Relaxed point defects in Cd3V2O8 (Pmc21)

Each is one defect in a periodic cell, named by the atoms that it adds and removes. Nearby atoms may have rearranged, and its site needn't be the most stable one. Unless it was free, the lattice is the bulk crystal's, which may come from another functional.

Cd in place of one O atom (Cd25O63V16, charge +2), loosely relaxed in r2SCAN:
104
Lattice="-6.904 0 9.8478 -6.904 0 -9.8478 -6.904 -10.7104 0" pbc="T T T"
V -6.853 -1.393 -8.141
O -10.366 -3.894 -7.829
O -8.095 -0.708 -7.247
Cd -12.188 -9.378 -6.651
Cd -8.668 -4.072 -6.45
O -10.364 -5.273 -5.251
O -11.753 -7.792 -5.122
O -8.95 -7.781 -5.122
O -8.923 -2.312 -5.11
O -13.844 -9.795 -4.963
Cd -13.757 -6.671 -5.016
O -6.846 -4.452 -4.979
Cd -6.959 -1.321 -5.026
V -10.355 -6.85 -4.653
V -10.359 -1.472 -4.631
Cd -10.356 -9.76 -4.025
V -13.659 -9.287 -3.261
V -6.95 -3.948 -3.251
V -13.756 -3.947 -3.247
O -13.723 -7.567 -2.896
O -6.989 -7.568 -2.895
O -10.356 -7.007 -2.941
O -6.912 -2.2 -2.861
O -3.453 -1.79 -2.89
O -10.358 -1.419 -2.917
O -12.185 -9.974 -2.732
O -8.527 -9.973 -2.727
O -12.372 -4.65 -2.638
O -8.324 -4.642 -2.609
O -5.696 -4.65 -2.391
O -14.996 -4.647 -2.363
O -14.801 -10.018 -2.282
Cd -15.608 -6.608 -1.514
Cd -12.02 -6.539 -1.494
Cd -8.696 -6.54 -1.492
Cd -12.033 -1.259 -1.497
Cd -8.683 -1.259 -1.499
Cd -5.165 -1.271 -1.512
O -3.456 -0.138 -0.424
O -11.813 -8.457 -0.338
O -8.908 -8.454 -0.336
O -10.361 -5.488 -0.301
O -11.832 -3.106 -0.293
O -8.901 -3.099 -0.289
O -10.359 -0.106 -0.315
O -18.704 -8.416 -0.225
O -15.826 -8.414 -0.222
O -4.901 -3.075 -0.204
Cd -13.826 -9.36 -0.111
Cd -6.896 -9.356 -0.119
Cd -13.845 -3.991 -0.115
Cd -6.892 -3.992 -0.119
O -13.836 -6.216 -0.035
O -6.873 -6.217 -0.034
O -13.858 -0.87 -0.02
O -6.859 -0.873 -0.019
V -10.361 -9.249 0.191
V -10.366 -3.867 0.243
V -17.265 -9.224 0.285
V -3.462 -3.892 0.293
V -13.659 -6.738 1.677
V -7.076 -6.738 1.677
V -6.967 -1.395 1.707
O -10.363 -9.249 1.905
O -17.265 -9.175 2.022
O -13.689 -8.494 2.023
O -7.04 -8.493 2.019
O -10.366 -3.752 1.952
O -13.779 -3.134 2.065
O -6.952 -3.137 2.065
O -12.247 -6.085 2.234
O -8.497 -6.083 2.203
O -8.348 -0.704 2.345
O -12.38 -0.706 2.359
O -5.73 -0.714 2.611
O -14.858 -6.08 2.676
O -5.892 -6.08 2.698
Cd -15.444 -9.385 3.205
Cd -12.035 -4.125 3.345
Cd -8.692 -4.133 3.343
Cd -11.977 -9.422 3.405
Cd -8.746 -9.417 3.405
Cd -5.158 -4.071 3.398
O -10.36 -10.584 4.602
O -11.81 -7.545 4.63
O -8.897 -7.535 4.623
O -10.361 -5.133 4.641
O -11.832 -2.229 4.608
O -8.885 -2.228 4.604
O -4.889 -2.315 4.739
Cd -13.849 -6.675 4.818
Cd -6.853 -1.323 4.825
O -13.782 -9.795 4.882
O -6.982 -4.447 4.873
V -10.354 -6.76 5.165
V -10.358 -1.712 5.271
V -13.959 -9.287 6.586
O -10.352 -6.864 6.884
O -6.892 -2.2 6.99
O -12.812 -10.019 7.557
Cd -12.011 -6.61 8.327
Cd -8.648 -1.271 8.336
O -10.36 -5.492 9.549
O -8.93 -3.068 9.647

Cd in place of one O atom (Cd25O63V16, charge +4), loosely relaxed in r2SCAN:
104
Lattice="-6.904 0 9.8478 -6.904 0 -9.8478 -6.904 -10.7104 0" pbc="T T T"
V -6.695 -1.422 -8.102
O -13.814 -8.556 -7.767
Cd -10.394 -6.677 -7.796
O -10.263 -3.8 -7.775
O -7.822 -0.728 -7.032
Cd -12.009 -9.633 -6.416
Cd -8.54 -4.035 -6.372
O -11.708 -7.676 -5.35
O -10.358 -5.31 -5.412
O -8.849 -7.631 -5.182
Cd -13.602 -6.581 -5.08
O -9.001 -2.345 -5.03
O -6.829 -4.519 -4.867
Cd -7.01 -1.369 -4.89
O -13.642 -9.852 -4.761
V -10.322 -6.864 -4.68
V -10.386 -1.414 -4.58
V -14.567 -8.95 -3.621
V -13.952 -3.981 -3.18
V -7.047 -4.001 -3.148
O -13.746 -7.601 -2.964
O -10.449 -6.86 -2.983
O -3.643 -1.482 -2.894
O -10.394 -1.359 -2.862
O -7.014 -7.626 -2.794
O -6.984 -2.248 -2.774
O -8.412 -10.096 -2.651
O -8.465 -4.667 -2.627
O -14.974 -9.964 -2.365
O -12.759 -4.678 -2.222
O -5.866 -4.706 -2.155
Cd -12.029 -6.647 -1.467
Cd -8.775 -6.642 -1.524
Cd -12.091 -1.317 -1.463
Cd -8.726 -1.333 -1.451
Cd -15.663 -6.411 -1.369
Cd -5.219 -1.355 -1.441
O -11.905 -8.662 -0.509
O -8.989 -8.576 -0.342
O -15.92 -8.353 -0.3
O -10.387 -5.547 -0.263
O -3.501 -0.278 -0.263
O -8.84 -3.186 -0.187
O -11.7 -3.051 -0.163
O -10.321 -0.123 -0.202
Cd -13.956 -9.365 -0.141
Cd -6.96 -9.447 -0.127
O -18.766 -8.443 -0.146
O -4.846 -3.115 -0.134
O -13.774 -6.277 0.022
O -17.365 -5.624 -0.024
Cd -6.845 -4.092 -0.011
Cd -13.676 -4.01 -0.021
O -13.937 -0.959 0.047
O -6.93 -0.879 -0.049
O -7.131 -6.318 0.095
V -10.449 -9.345 0.173
V -17.291 -9.231 0.287
V -10.304 -3.946 0.336
V -3.422 -3.911 0.364
V -13.836 -6.783 1.736
V -6.848 -1.42 1.7
V -6.955 -6.824 1.775
O -10.48 -9.14 1.895
O -17.208 -8.939 2.043
O -13.873 -8.505 2.036
O -10.297 -3.963 2.06
O -13.656 -3.165 2.119
O -6.853 -3.165 2.108
O -12.15 -0.714 2.142
O -5.543 -6.03 2.343
O -5.476 -0.75 2.34
O -15.246 -6.035 2.359
O -8.113 -0.745 2.566
O -12.624 -6.128 2.674
O -8.105 -6.213 2.844
Cd -8.764 -9.5 3.183
Cd -12.035 -9.538 3.426
Cd -15.572 -9.538 3.493
Cd -11.942 -4.143 3.505
Cd -8.63 -4.082 3.457
Cd -5.095 -3.912 3.451
O -17.25 -10.592 4.642
O -10.244 -10.547 4.605
O -11.888 -2.224 4.647
O -10.245 -5.446 4.692
O -11.745 -7.746 4.797
O -9.001 -2.344 4.794
O -4.973 -2.13 4.767
O -13.743 -9.859 4.919
Cd -13.731 -6.739 4.918
O -6.814 -4.412 4.923
Cd -7.034 -1.364 4.927
O -8.808 -8.034 5.06
V -10.441 -1.482 5.232
V -10.322 -6.987 5.354
V -13.929 -9.375 6.65
O -10.424 -6.928 7.049
O -7.034 -2.259 7.083
O -8.465 -4.711 7.153
O -12.715 -10.047 7.609
Cd -8.776 -1.337 8.34
Cd -12.177 -6.709 8.37
O -8.871 -3.276 9.561

Cd in place of one O atom (Cd25O63V16, charge -2), loosely relaxed in r2SCAN:
104
Lattice="-6.904 0 9.8478 -6.904 0 -9.8478 -6.904 -10.7104 0" pbc="T T T"
V -6.846 -1.416 -8.28
O -13.669 -8.501 -8.011
O -10.325 -3.741 -7.844
O -8.069 -0.687 -7.419
Cd -11.826 -9.46 -7.028
Cd -8.62 -4.01 -6.465
Cd -11.959 -4.267 -6.357
Cd -15.323 -9.476 -6.267
O -11.365 -7.818 -5.521
O -10.225 -5.286 -5.266
O -8.946 -2.273 -5.172
O -8.701 -7.754 -4.965
Cd -13.916 -6.76 -4.968
O -6.799 -4.378 -4.999
Cd -7.044 -1.065 -4.876
V -10.205 -6.91 -4.688
V -10.419 -1.504 -4.7
Cd -12.954 -9.269 -4.536
V -6.995 -3.952 -3.268
V -14.057 -3.944 -3.218
O -10.534 -6.989 -2.988
O -10.508 -1.676 -2.988
O -3.616 -1.439 -2.983
O -15.302 -10.273 -2.877
O -6.973 -7.601 -2.8
O -8.382 -4.735 -2.764
O -6.998 -2.243 -2.84
O -8.421 -10.022 -2.714
O -14.123 -7.47 -2.514
O -12.677 -9.76 -2.401
O -5.761 -4.628 -2.344
O -12.928 -4.687 -2.185
V -14.313 -9.174 -2.057
Cd -8.799 -6.601 -1.575
Cd -12.14 -1.344 -1.59
Cd -8.777 -1.347 -1.584
Cd -1.922 -1.246 -1.564
Cd -12.174 -6.732 -1.513
Cd -15.764 -6.362 -1.463
Cd -5.244 -1.068 -1.531
O -15.792 -8.608 -0.765
O -10.472 -5.558 -0.356
O -8.906 -3.274 -0.412
O -10.422 -0.214 -0.415
O -8.794 -8.45 -0.306
O -18.616 -8.433 -0.277
O -4.807 -2.942 -0.274
O -3.483 -0.068 -0.311
Cd -6.82 -9.412 -0.235
O -11.756 -3.061 -0.227
O -13.922 -0.929 -0.166
O -7.003 -6.142 -0.091
Cd -13.732 -4.06 -0.068
Cd -6.796 -3.911 -0.132
V -17.153 -9.297 0.036
O -11.596 -8.281 0.005
O -7.061 -1.316 -0.006
O -13.999 -6.257 0.091
V -10.347 -3.956 0.226
V -3.437 -3.818 0.289
Cd -13.46 -9.595 0.391
V -10.202 -9.2 0.368
V -6.833 -6.733 1.606
O -16.847 -9.156 1.736
V -6.792 -1.5 1.717
V -13.728 -6.707 1.789
O -10.24 -3.849 1.941
O -13.77 -3.149 2.01
O -10.08 -9.223 2.085
O -12.305 -0.741 2.06
O -5.46 -0.508 2.055
O -5.436 -6.049 2.194
O -6.736 -3.204 2.178
O -13.687 -8.431 2.257
O -12.339 -5.94 2.28
O -8.085 -6.109 2.532
O -8.03 -0.789 2.623
O -14.962 -6.049 2.722
Cd -11.971 -3.997 3.347
Cd -11.868 -9.455 3.442
Cd -8.663 -4.17 3.449
Cd -15.49 -9.463 3.456
O -17.279 -10.556 4.489
O -4.955 -2.228 4.502
O -10.419 -5.182 4.6
O -11.89 -2.171 4.595
O -10.343 -10.588 4.655
O -9.166 -7.678 4.673
O -11.945 -7.585 4.665
O -9.022 -2.327 4.689
Cd -7 -1.413 4.794
O -13.688 -9.915 4.884
Cd -13.82 -6.562 4.912
O -6.885 -4.451 4.941
V -10.443 -1.439 5.137
V -10.498 -6.79 5.209
V -13.929 -9.32 6.567
O -10.5 -6.844 6.935
O -7.04 -2.197 6.952
O -8.638 -4.508 7.095
O -12.716 -10.024 7.512
Cd -12.141 -6.621 8.349
O -10.472 -5.448 9.616
O -8.858 -3.137 9.559

Cd in place of one O atom (Cd25O63V16, charge +3, atomic moments summing to 0.9 μB), loosely relaxed in r2SCAN:
104
Lattice="-6.904 0 9.8478 -6.904 0 -9.8478 -6.904 -10.7104 0" pbc="T T T"
V -6.742 -1.44 -8.124
O -13.789 -8.528 -7.804
Cd -10.399 -6.688 -7.845
O -10.279 -3.834 -7.783
O -7.937 -0.781 -7.135
Cd -12.056 -9.609 -6.381
Cd -8.545 -4.041 -6.386
O -10.351 -5.295 -5.388
O -11.749 -7.64 -5.33
O -8.871 -7.63 -5.182
Cd -13.707 -6.626 -5.036
O -8.993 -2.349 -5.038
O -13.831 -9.832 -4.942
O -6.839 -4.534 -4.884
Cd -7.028 -1.321 -4.887
V -10.341 -6.858 -4.677
V -10.384 -1.434 -4.567
V -14.544 -8.971 -3.513
V -13.977 -3.958 -3.181
V -7.053 -4.013 -3.167
O -10.457 -6.866 -2.977
O -13.867 -7.472 -2.858
O -3.655 -1.471 -2.894
O -7.013 -7.621 -2.81
O -6.981 -2.27 -2.784
O -10.374 -1.387 -2.847
O -8.413 -10.088 -2.663
O -8.473 -4.676 -2.64
O -14.614 -10.118 -2.241
O -5.869 -4.716 -2.177
O -12.797 -4.647 -2.194
Cd -12.067 -6.654 -1.498
Cd -8.779 -6.64 -1.526
Cd -15.611 -6.47 -1.46
Cd -12.09 -1.319 -1.477
Cd -8.699 -1.319 -1.436
Cd -5.237 -1.339 -1.445
O -11.861 -8.616 -0.43
O -8.958 -8.571 -0.341
O -15.913 -8.389 -0.297
O -10.407 -5.546 -0.281
O -3.507 -0.261 -0.276
O -18.744 -8.443 -0.164
O -8.839 -3.193 -0.199
O -4.83 -3.131 -0.165
O -11.7 -3.044 -0.163
O -10.326 -0.143 -0.196
Cd -6.937 -9.456 -0.115
Cd -13.908 -9.388 -0.146
O -17.307 -5.628 -0.068
O -13.778 -6.277 0.035
Cd -6.836 -4.071 -0.018
Cd -13.678 -4.022 -0.03
O -13.921 -0.968 0.007
O -6.899 -0.928 0.02
O -7.109 -6.3 0.06
V -10.409 -9.335 0.207
V -17.284 -9.248 0.293
V -10.307 -3.947 0.323
V -3.407 -3.921 0.352
V -13.845 -6.798 1.735
V -6.936 -6.803 1.745
V -6.812 -1.436 1.752
O -10.394 -9.174 1.931
O -13.871 -8.525 2.027
O -10.301 -3.959 2.047
O -17.229 -8.953 2.052
O -13.666 -3.189 2.108
O -6.837 -3.183 2.129
O -12.231 -0.696 2.181
O -5.525 -6.008 2.319
O -15.261 -6.063 2.361
O -5.433 -0.771 2.388
O -8.075 -0.756 2.631
O -12.643 -6.134 2.683
O -8.103 -6.19 2.786
Cd -8.696 -9.489 3.289
Cd -11.997 -9.538 3.428
Cd -15.585 -9.533 3.493
Cd -11.951 -4.135 3.498
Cd -8.647 -4.09 3.467
Cd -5.097 -3.951 3.483
O -17.272 -10.585 4.64
O -10.262 -10.561 4.647
O -10.265 -5.403 4.668
O -11.909 -2.216 4.653
O -11.726 -7.746 4.76
O -9.022 -2.339 4.793
O -4.974 -2.158 4.793
O -13.741 -9.841 4.913
Cd -13.722 -6.756 4.899
O -6.839 -4.436 4.935
Cd -7.037 -1.352 4.906
O -8.787 -7.917 5.047
V -10.459 -1.477 5.231
V -10.31 -6.961 5.322
V -13.926 -9.368 6.644
O -10.439 -6.908 7.021
O -7.039 -2.227 7.051
O -8.507 -4.63 7.171
O -12.71 -10.042 7.6
Cd -8.781 -1.324 8.334
Cd -12.16 -6.705 8.359
O -8.862 -3.241 9.586

Cd in place of one O atom (Cd25O63V16, charge +1, atomic moments summing to 0.8 μB), loosely relaxed in r2SCAN:
104
Lattice="-6.904 0 9.8478 -6.904 0 -9.8478 -6.904 -10.7104 0" pbc="T T T"
V -6.848 -1.392 -8.137
O -10.365 -3.887 -7.834
O -8.075 -0.688 -7.232
Cd -12.079 -9.403 -6.588
Cd -8.678 -4.059 -6.436
O -10.361 -5.196 -5.238
O -11.76 -7.702 -5.105
O -8.954 -7.698 -5.106
O -8.922 -2.275 -5.117
Cd -13.748 -6.686 -5.021
O -6.879 -4.47 -4.972
Cd -6.938 -1.301 -5.025
O -13.851 -9.772 -4.949
V -10.358 -6.776 -4.624
V -10.359 -1.442 -4.636
Cd -10.358 -9.941 -4.256
V -13.601 -9.296 -3.253
V -13.747 -3.942 -3.249
V -6.957 -3.942 -3.25
O -13.705 -7.579 -2.87
O -7.01 -7.58 -2.868
O -10.358 -6.897 -2.91
O -6.93 -2.198 -2.855
O -10.359 -1.408 -2.921
O -12.111 -9.996 -2.786
O -8.606 -9.998 -2.783
O -3.454 -1.934 -2.78
O -12.372 -4.63 -2.61
O -8.321 -4.629 -2.582
O -14.999 -4.635 -2.373
O -5.69 -4.636 -2.402
O -14.731 -10.048 -2.27
Cd -15.597 -6.596 -1.542
Cd -12.023 -6.543 -1.484
Cd -8.696 -6.548 -1.482
Cd -12.041 -1.271 -1.504
Cd -8.677 -1.266 -1.505
Cd -5.158 -1.256 -1.51
O -10.362 -0.12 -0.361
O -3.458 -0.147 -0.372
O -11.819 -8.468 -0.326
O -8.9 -8.47 -0.324
O -18.708 -8.415 -0.31
O -15.819 -8.417 -0.309
O -10.361 -5.491 -0.27
O -11.836 -3.107 -0.276
O -8.903 -3.098 -0.276
O -4.903 -3.075 -0.199
Cd -13.836 -9.361 -0.092
Cd -6.881 -9.362 -0.094
Cd -13.851 -3.991 -0.11
Cd -6.889 -3.988 -0.113
O -13.839 -6.218 -0.045
O -6.875 -6.214 -0.044
O -13.87 -0.878 -0.016
O -6.848 -0.876 -0.016
V -17.264 -9.217 0.199
V -10.36 -9.249 0.206
V -10.367 -3.868 0.259
V -3.462 -3.892 0.29
V -13.69 -6.74 1.671
V -7.03 -6.739 1.671
V -6.974 -1.39 1.71
O -10.363 -9.223 1.923
O -17.266 -9.133 1.914
O -13.75 -8.49 2.041
O -6.973 -8.49 2.038
O -10.365 -3.76 1.965
O -13.791 -3.135 2.066
O -6.937 -3.134 2.064
O -12.276 -6.092 2.238
O -8.446 -6.088 2.23
O -12.361 -0.715 2.333
O -8.37 -0.714 2.317
O -14.892 -6.054 2.634
O -5.833 -6.057 2.644
O -5.755 -0.686 2.628
Cd -15.548 -9.407 3.261
Cd -12.062 -4.136 3.334
Cd -8.663 -4.134 3.331
Cd -11.998 -9.396 3.407
Cd -8.725 -9.399 3.407
Cd -5.145 -4.06 3.413
O -10.362 -10.549 4.606
O -11.816 -7.513 4.621
O -8.899 -7.513 4.618
O -10.359 -5.107 4.644
O -11.89 -2.305 4.625
O -8.827 -2.298 4.622
O -4.889 -2.279 4.73
Cd -13.87 -6.686 4.826
Cd -6.872 -1.3 4.825
O -13.773 -9.771 4.9
O -6.948 -4.47 4.879
V -10.357 -6.738 5.156
V -10.358 -2.02 5.365
V -14.02 -9.297 6.597
O -10.356 -6.846 6.872
O -6.878 -2.198 6.99
O -12.891 -10.051 7.578
Cd -12.023 -6.593 8.304
Cd -8.656 -1.254 8.339
O -10.359 -5.49 9.538
O -8.929 -3.067 9.652

Cd in place of one V atom (Cd25O64V15, charge -3), loosely relaxed in r2SCAN:
104
Lattice="-6.904 0 9.8478 -6.904 0 -9.8478 -6.904 -10.7104 0" pbc="T T T"
V -7.038 -1.416 -8.168
O -10.355 -3.744 -7.889
O -13.813 -8.535 -7.665
O -12.19 -6.118 -7.636
O -8.433 -0.725 -7.593
O -5.818 -0.756 -7.216
Cd -8.698 -4.184 -6.488
Cd -12.022 -9.464 -6.405
O -8.881 -2.271 -5.298
Cd -13.84 -6.744 -5.204
O -10.355 -5.176 -5.206
O -11.822 -7.573 -5.076
O -8.887 -7.573 -5.075
Cd -6.858 -1.384 -5.068
O -13.837 -9.873 -4.952
O -6.947 -4.497 -5.002
V -10.354 -1.496 -4.783
V -10.355 -6.79 -4.623
V -13.711 -3.958 -3.283
V -6.999 -3.957 -3.283
V -13.852 -9.275 -3.247
O -10.354 -1.589 -3.09
O -13.789 -7.536 -2.953
O -10.355 -6.864 -2.899
O -6.976 -2.207 -2.892
O -3.451 -1.733 -2.899
O -12.357 -4.623 -2.597
O -8.353 -4.621 -2.597
O -12.556 -9.999 -2.452
O -15.198 -9.867 -2.456
O -14.996 -4.649 -2.454
O -5.714 -4.65 -2.455
Cd -5.142 -1.243 -1.571
Cd -15.542 -6.604 -1.51
Cd -12.046 -6.6 -1.526
Cd -8.665 -6.598 -1.525
Cd -11.948 -1.203 -1.527
Cd -8.762 -1.202 -1.526
O -10.355 -0.358 -0.371
O -3.452 -0.14 -0.35
O -11.798 -8.45 -0.272
O -8.918 -8.449 -0.273
O -10.356 -5.525 -0.281
O -11.798 -3.134 -0.284
O -8.915 -3.133 -0.285
O -4.901 -3.016 -0.274
Cd -13.804 -9.437 -0.115
Cd -6.913 -9.437 -0.116
Cd -13.826 -3.93 -0.145
Cd -6.886 -3.929 -0.145
O -13.796 -0.926 -0.05
O -6.914 -0.926 -0.051
O -13.632 -6.052 -0.036
O -7.078 -6.05 -0.038
O -15.298 -7.984 0.095
O -5.418 -7.986 0.096
V -10.357 -9.242 0.241
V -3.452 -3.818 0.245
Cd -17.262 -9.078 0.342
V -10.356 -3.912 0.253
V -14.096 -6.856 1.546
V -6.618 -6.857 1.546
V -6.775 -1.415 1.68
O -10.357 -9.145 1.96
O -10.356 -3.856 1.986
O -13.905 -3.152 2.052
O -6.809 -3.151 2.054
O -13.805 -8.535 2.18
O -15.428 -6.116 2.209
O -5.383 -0.723 2.262
O -17.261 -8.787 2.431
O -12.865 -6.119 2.556
O -7.85 -6.118 2.553
O -7.999 -0.756 2.627
Cd -12.047 -9.46 3.348
Cd -8.665 -9.462 3.347
Cd -12.07 -4.204 3.321
Cd -8.643 -4.203 3.321
Cd -15.594 -9.462 3.441
Cd -5.108 -4.184 3.36
O -4.922 -2.272 4.549
O -10.355 -10.573 4.553
Cd -13.773 -6.742 4.648
O -10.355 -5.296 4.553
O -11.779 -7.706 4.726
O -8.931 -7.706 4.726
O -11.812 -2.445 4.687
O -8.894 -2.444 4.689
O -10.355 -0.057 4.736
O -6.859 -4.498 4.845
Cd -6.944 -1.384 4.778
O -13.78 -9.873 4.896
V -10.355 -6.87 5.218
V -10.354 -1.666 5.221
V -13.762 -9.276 6.601
O -13.824 -7.537 6.896
O -10.356 -6.825 6.939
O -6.829 -2.208 6.955
O -15.056 -9.998 7.401
O -12.414 -9.868 7.388
Cd -12.074 -6.605 8.338
Cd -8.664 -1.244 8.277
O -10.357 -5.401 9.503
O -8.907 -3.017 9.572

Cd in place of one V atom (Cd25O64V15, charge -2, atomic moments summing to 0.9 μB), loosely relaxed in r2SCAN:
104
Lattice="-6.904 0 9.8478 -6.904 0 -9.8478 -6.904 -10.7104 0" pbc="T T T"
V -7.019 -1.414 -8.175
O -10.355 -3.751 -7.888
O -13.8 -8.543 -7.667
O -12.193 -6.122 -7.626
O -8.411 -0.724 -7.595
O -5.79 -0.745 -7.236
Cd -8.698 -4.178 -6.487
Cd -12.039 -9.469 -6.391
O -8.888 -2.268 -5.284
Cd -13.843 -6.742 -5.176
O -10.355 -5.193 -5.21
O -11.82 -7.592 -5.095
O -8.889 -7.592 -5.095
Cd -6.858 -1.39 -5.075
O -6.947 -4.498 -5.002
O -13.853 -9.883 -4.938
V -10.354 -1.489 -4.768
V -10.355 -6.804 -4.631
V -13.716 -3.964 -3.281
V -6.994 -3.964 -3.281
V -13.868 -9.29 -3.233
O -10.354 -1.57 -3.06
O -13.797 -7.55 -2.941
O -10.356 -6.874 -2.91
O -6.962 -2.212 -2.897
O -3.45 -1.679 -2.918
O -12.365 -4.627 -2.585
O -8.346 -4.625 -2.584
O -5.707 -4.652 -2.458
O -15.004 -4.65 -2.457
O -12.568 -10.008 -2.445
O -15.211 -9.884 -2.43
Cd -11.995 -1.243 -1.572
Cd -8.716 -1.243 -1.571
Cd -5.135 -1.248 -1.562
Cd -15.543 -6.6 -1.515
Cd -12.046 -6.606 -1.531
Cd -8.667 -6.604 -1.531
O -10.356 -0.244 -0.455
O -11.796 -8.446 -0.273
O -8.92 -8.445 -0.274
O -10.357 -5.514 -0.293
O -11.795 -3.106 -0.278
O -8.918 -3.106 -0.279
O -4.904 -3.025 -0.273
O -3.452 -0.141 -0.345
Cd -13.785 -9.429 -0.108
Cd -6.931 -9.429 -0.107
Cd -13.823 -3.946 -0.138
Cd -6.89 -3.945 -0.138
O -13.775 -0.923 -0.057
O -6.935 -0.923 -0.058
O -13.652 -6.078 -0.037
O -7.059 -6.077 -0.038
O -15.326 -8.006 0.089
O -5.389 -8.007 0.091
V -10.357 -9.242 0.243
V -10.357 -3.906 0.248
V -3.452 -3.825 0.246
Cd -17.261 -8.999 0.354
V -14.085 -6.854 1.567
V -6.628 -6.854 1.567
V -6.792 -1.414 1.673
O -10.356 -9.15 1.961
O -10.357 -3.857 1.979
O -13.889 -3.149 2.053
O -6.825 -3.149 2.054
O -13.817 -8.544 2.178
O -15.425 -6.122 2.219
O -5.403 -0.722 2.259
O -17.261 -8.741 2.421
O -12.86 -6.12 2.563
O -7.854 -6.119 2.561
O -8.024 -0.745 2.606
Cd -12.045 -9.461 3.347
Cd -8.666 -9.463 3.347
Cd -12.061 -4.202 3.334
Cd -8.651 -4.202 3.333
Cd -5.109 -4.178 3.361
Cd -15.577 -9.468 3.455
O -10.355 -10.576 4.559
O -10.354 -5.298 4.557
O -4.915 -2.269 4.563
O -11.78 -7.708 4.723
O -8.93 -7.709 4.724
Cd -13.771 -6.742 4.674
O -11.802 -2.422 4.677
O -8.903 -2.421 4.678
O -10.355 -0.021 4.682
O -6.86 -4.498 4.846
Cd -6.943 -1.389 4.771
O -13.763 -9.883 4.909
V -10.355 -6.876 5.217
V -10.353 -1.628 5.206
V -13.746 -9.291 6.615
O -13.817 -7.551 6.908
O -10.355 -6.841 6.94
O -6.843 -2.212 6.95
O -15.043 -10.007 7.408
O -12.401 -9.885 7.414
Cd -12.072 -6.601 8.333
Cd -8.672 -1.249 8.286
O -10.357 -5.411 9.507
O -8.905 -3.025 9.574

V in place of one O atom (Cd24O63V17, charge +1, atomic moments summing to 3.6 μB), loosely relaxed in r2SCAN:
104
Lattice="-6.904 0 9.8478 -6.904 0 -9.8478 -6.904 -10.7104 0" pbc="T T T"
V -7.089 -1.378 -8.226
O -10.288 -3.926 -7.905
O -8.522 -0.635 -7.794
O -5.904 -0.689 -7.252
Cd -12.014 -9.448 -6.497
Cd -8.692 -4.077 -6.384
O -10.342 -5.266 -5.265
O -8.822 -2.161 -5.281
O -11.827 -7.671 -5.168
O -13.871 -9.793 -5.096
O -8.966 -7.74 -5.057
Cd -13.835 -6.78 -5.057
Cd -6.816 -1.284 -4.957
O -6.817 -4.454 -4.935
V -10.3 -1.419 -4.745
V -10.397 -6.859 -4.627
V -14.061 -9.35 -3.357
V -13.803 -4.131 -3.197
V -6.977 -3.966 -3.21
O -10.324 -1.537 -3.035
O -14.02 -7.623 -2.925
O -10.446 -6.818 -2.918
O -15.438 -10.08 -2.807
O -6.965 -2.232 -2.837
O -3.476 -1.436 -2.839
O -8.369 -4.687 -2.641
O -12.796 -10.047 -2.473
O -12.681 -4.969 -2.263
O -5.748 -4.651 -2.288
Cd -15.65 -6.672 -1.556
Cd -8.669 -6.651 -1.601
Cd -11.943 -1.345 -1.55
Cd -8.671 -1.233 -1.532
Cd -5.167 -1.193 -1.468
Cd -12.094 -7.083 -1.435
O -15.719 -8.624 -0.342
O -18.613 -8.506 -0.323
O -8.802 -8.457 -0.329
O -11.679 -3.223 -0.289
O -8.815 -3.203 -0.282
O -10.345 -0.259 -0.286
Cd -6.847 -9.406 -0.214
Cd -13.425 -9.276 -0.164
O -4.795 -2.998 -0.226
O -6.845 -6.246 -0.068
Cd -13.711 -4.064 -0.116
Cd -6.743 -4.021 -0.098
O -13.717 -0.939 -0.099
O -11.135 -10.364 -0.008
O -10.218 -5.724 -0.022
O -6.993 -0.841 -0.017
O -14.16 -6.199 0.096
V -17.181 -9.334 0.225
V -10.438 -8.85 0.243
V -3.382 -3.89 0.23
V -10.242 -3.98 0.266
V -6.946 -6.768 1.63
V -13.795 -6.725 1.73
V -6.894 -1.378 1.689
O -17.217 -9.225 1.952
O -13.754 -8.458 2.045
O -6.925 -8.497 1.973
O -10.428 -8.206 1.998
V -10.334 -6.103 2.021
O -10.29 -3.939 2.033
O -13.904 -3.119 2.033
O -12.308 -5.935 2.1
O -6.836 -3.141 2.061
O -8.356 -6.025 2.287
O -5.558 -0.665 2.386
O -5.725 -6.087 2.532
O -8.19 -0.771 2.554
O -14.872 -6.081 2.845
Cd -8.759 -9.442 3.187
Cd -11.978 -9.416 3.277
Cd -15.565 -9.465 3.398
Cd -5.064 -4.132 3.382
Cd -12.142 -3.946 3.352
Cd -8.535 -3.969 3.45
O -10.375 -5.454 4.131
O -10.366 -10.528 4.487
O -17.265 -10.59 4.629
O -4.813 -2.269 4.575
O -11.901 -7.668 4.678
O -8.959 -7.739 4.65
O -11.74 -2.279 4.738
O -13.773 -9.883 4.84
O -8.852 -2.263 4.831
Cd -6.806 -1.382 4.836
Cd -13.91 -6.693 4.922
O -6.829 -4.564 4.89
V -10.407 -6.908 5.095
V -10.322 -1.444 5.279
V -13.813 -9.399 6.568
O -10.403 -6.675 6.78
O -13.808 -7.658 7.001
O -6.749 -2.379 6.994
O -8.363 -4.646 7.229
O -15.135 -10.129 7.297
O -12.51 -10.089 7.35
Cd -8.514 -1.439 8.157
Cd -12.024 -6.679 8.289
O -10.378 -5.482 9.474
O -8.819 -3.094 9.57
